Relaxed surfaces of Ni2ZrGe (Pnma)

Miller indices refer to the conventional cell with roughly a = 6.8 Å, b = 6.5 Å, c = 5.1 Å. A slab's termination, or an adsorbate's site, needn't be the most stable one. Unless it was free, the lattice is the bulk crystal's, which may come from another functional.

A (110) slab with S added as an adsorbate (Ge16Ni32SZr16), relaxed in RPBE with the first 32 atoms held:
65
Lattice="-10.2863 0 0 -5.1431 -9.6733 0 0 0 23.3538" pbc="T T F"
Ge -8.344 -0.304 6.063
Ge -3.2 -0.304 6.063
Ni -9.734 -8.164 6.507
Ni -4.591 -8.164 6.507
Ge -10.979 -6.211 6.823
Ge -5.836 -6.211 6.823
Zr -8.374 -5.13 6.908
Zr -3.231 -5.13 6.908
Ni -8.009 -2.536 6.929
Ni -2.866 -2.536 6.929
Zr -5.819 -0.93 7.12
Zr -0.676 -0.93 7.12
Ni -10.977 -3.818 7.165
Ni -5.833 -3.818 7.165
Ni -12.368 -8.131 7.288
Ni -7.225 -8.131 7.288
Ni -8.159 -0.591 8.636
Ni -3.016 -0.591 8.636
Ge -9.471 -2.634 8.788
Ge -4.328 -2.634 8.788
Zr -9.581 -7.785 8.986
Zr -4.438 -7.785 8.986
Ni -12.248 -6.148 9.017
Ni -7.105 -6.148 9.017
Ni -9.795 -5.133 9.09
Ni -4.652 -5.133 9.09
Zr -12.074 -3.426 9.543
Zr -6.931 -3.426 9.543
Ni -5.707 -0.841 9.749
Ni -0.564 -0.841 9.749
Ge -12.154 -8.478 9.854
Ge -7.011 -8.478 9.854
Ge -8.43 -5.534 10.989
Ge -3.269 -5.537 10.993
Ni -9.734 -3.512 11.145
Ni -4.596 -3.513 11.099
Zr -8.509 -0.922 11.315
Zr -3.356 -0.906 11.32
Ni -10.777 -8.877 11.759
Ni -5.662 -8.919 11.793
Ni -13.496 -7.893 11.782
Ni -8.316 -7.862 11.824
Zr -5.878 -6.239 11.811
Zr -10.98 -6.19 11.917
Ge -11.122 -1.722 12.035
Ge -5.964 -1.727 12.026
Ni -7.304 -3.753 12.237
Ni -2.194 -3.705 12.23
Ni -13.381 -5.936 13.462
Ni -8.281 -5.837 13.525
Zr -4.549 -3.434 13.74
Ni -4.504 -0.59 13.685
Ni -9.524 -0.465 13.784
Zr -12.204 -8.819 13.923
Ge -4.509 -7.757 13.919
Zr -9.731 -3.236 13.929
Ni -7.365 -1.775 13.909
Ge -9.544 -7.864 13.978
Ni -2.29 -1.963 14.04
Zr -7.004 -9.02 14.078
Ni -5.77 -5.821 14.299
Ni -10.808 -5.923 14.413
Ge -12.35 -4.248 14.758
Ge -7.192 -4.025 14.799
S -0.667 -1.201 15.424
